Relaxed structures: In0.5625Al0.125Ga0.3125As/In0.25Al0.25Ga0.5As0.75Sb0.25 on InP(001)

Each layer is strained to the substrate's lattice, and an alloy is one quasirandom cell.

Bulk In0.25Al0.25Ga0.5As0.75Sb0.25, strained in its (001) plane (4 Al, 12 As, 8 Ga, 4 In and 4 Sb atoms), relaxed in r2SCAN+rVV10:
32
Lattice="8.3226 0 0 0 8.3226 0 0 0 11.7367" pbc="T T T"
Ga 4.277 0.032 0.634
In 8.209 0.044 0.649
Al 4.202 4.129 0.71
Al 8.285 4.107 0.718
As 2.096 4.09 2.075
As 6.23 4.061 2.105
Sb 2.184 0.058 2.174
As 6.13 0.089 2.193
Ga 6.142 2.098 3.57
In 6.217 6.218 3.629
Al 2.206 2.204 3.671
In 2.093 6.129 3.772
As 4.228 2.118 5.113
Sb 8.27 2.097 5.084
As 4.215 6.224 5.296
As 8.259 6.235 5.271
Ga 4.269 0.045 6.568
Ga 4.288 4.127 6.581
Ga 8.208 8.285 6.632
Al 8.175 4.222 6.652
Sb 2.091 0.066 8.045
Sb 2.105 4.086 8.01
As 6.206 4.165 8.106
As 6.225 8.319 8.114
Ga 6.228 2.105 9.49
Ga 6.204 6.213 9.523
Ga 2.106 2.094 9.653
In 2.115 6.22 9.722
As 8.287 2.19 10.897
As 4.212 2.096 10.981
As 8.172 6.125 11.033
As 4.319 6.227 11.117

A superlattice of the two layers (9 Al, 42 As, 19 Ga, 20 In and 6 Sb atoms), relaxed in r2SCAN:
96
Lattice="8.3226 0 0 0 8.3226 0 0 0 35.3268" pbc="T T T"
Ga 4.137 0.005 0.648
Ga 4.167 4.163 0.7
Ga 8.314 4.22 0.748
In 0.024 8.256 0.752
As 6.107 0.009 2.115
As 6.227 4.163 2.064
As 2.095 4.251 2.086
As 2.216 8.227 2.19
In 2.116 2.112 3.607
Ga 2.143 6.201 3.608
In 6.192 2.106 3.667
In 6.181 6.225 3.663
As 0.122 6.247 5.02
As 0.02 2.073 5.132
As 4.035 6.132 5.186
As 4.124 2.184 5.262
In 0.072 4.187 6.651
Al 4.106 4.172 6.674
In 0.081 8.295 6.658
In 4.099 8.304 6.679
As 6.147 4.178 8.015
As 6.258 8.318 8.13
As 2.196 4.167 8.234
As 2.082 0.003 8.351
In 6.213 2.122 9.64
Al 2.113 6.216 9.644
In 6.21 6.211 9.638
Ga 2.116 2.117 9.661
As 0.102 6.135 11.031
As 0.109 2.186 11.071
As 4.061 6.255 11.137
As 4.057 2.072 11.177
Ga 0.072 4.183 12.501
Ga 4.108 4.187 12.49
In 0.052 8.302 12.508
Ga 4.104 8.297 12.551
As 6.24 4.171 13.741
As 2.105 4.254 13.946
As 6.153 8.313 13.906
As 2.164 8.214 14.067
In 6.202 2.145 15.382
In 6.225 6.175 15.416
In 2.124 2.109 15.457
Ga 2.121 6.194 15.485
As 8.303 2.204 16.922
As 0.086 6.112 16.899
As 4.187 2.11 17.045
As 4.099 6.194 16.978
In 8.263 0.002 18.314
Ga 4.21 8.301 18.301
Al 0.023 4.144 18.403
Al 4.144 4.165 18.416
As 6.235 4.117 19.733
As 6.127 0.047 19.798
As 2.092 4.095 19.824
Sb 2.18 0.06 19.91
Ga 6.14 2.097 21.165
In 6.214 6.227 21.31
Al 2.204 2.207 21.387
In 2.085 6.134 21.495
Sb 8.242 2.095 22.741
As 4.254 2.118 22.773
As 4.222 6.228 22.986
As 8.244 6.238 22.965
Ga 4.275 0.052 24.244
Ga 4.297 4.124 24.256
Al 8.165 4.215 24.323
Ga 8.198 8.294 24.305
Sb 2.087 0.07 25.709
Sb 2.102 4.08 25.679
As 6.226 -0.001 25.787
As 6.208 4.163 25.785
Ga 6.229 2.1 27.158
Ga 6.207 6.218 27.189
Ga 2.099 2.089 27.326
In 2.11 6.223 27.391
As 4.217 2.089 28.637
As 8.275 2.183 28.568
As 8.162 6.133 28.71
As 4.326 6.239 28.779
Ga 4.292 0.042 30.047
In 8.186 0.051 30.076
Al 4.214 4.127 30.079
Al 8.265 4.102 30.115
As 2.107 4.081 31.399
As 6.208 4.043 31.518
Sb 2.184 0.063 31.558
As 6.122 0.108 31.655
Al 2.22 2.23 33.013
In 6.196 6.197 33.041
Ga 6.111 2.123 33.061
In 2.105 6.098 33.094
Sb 0.015 2.174 34.458
As 4.138 2.129 34.57
As 8.298 6.132 34.585
As 4.168 6.213 34.679
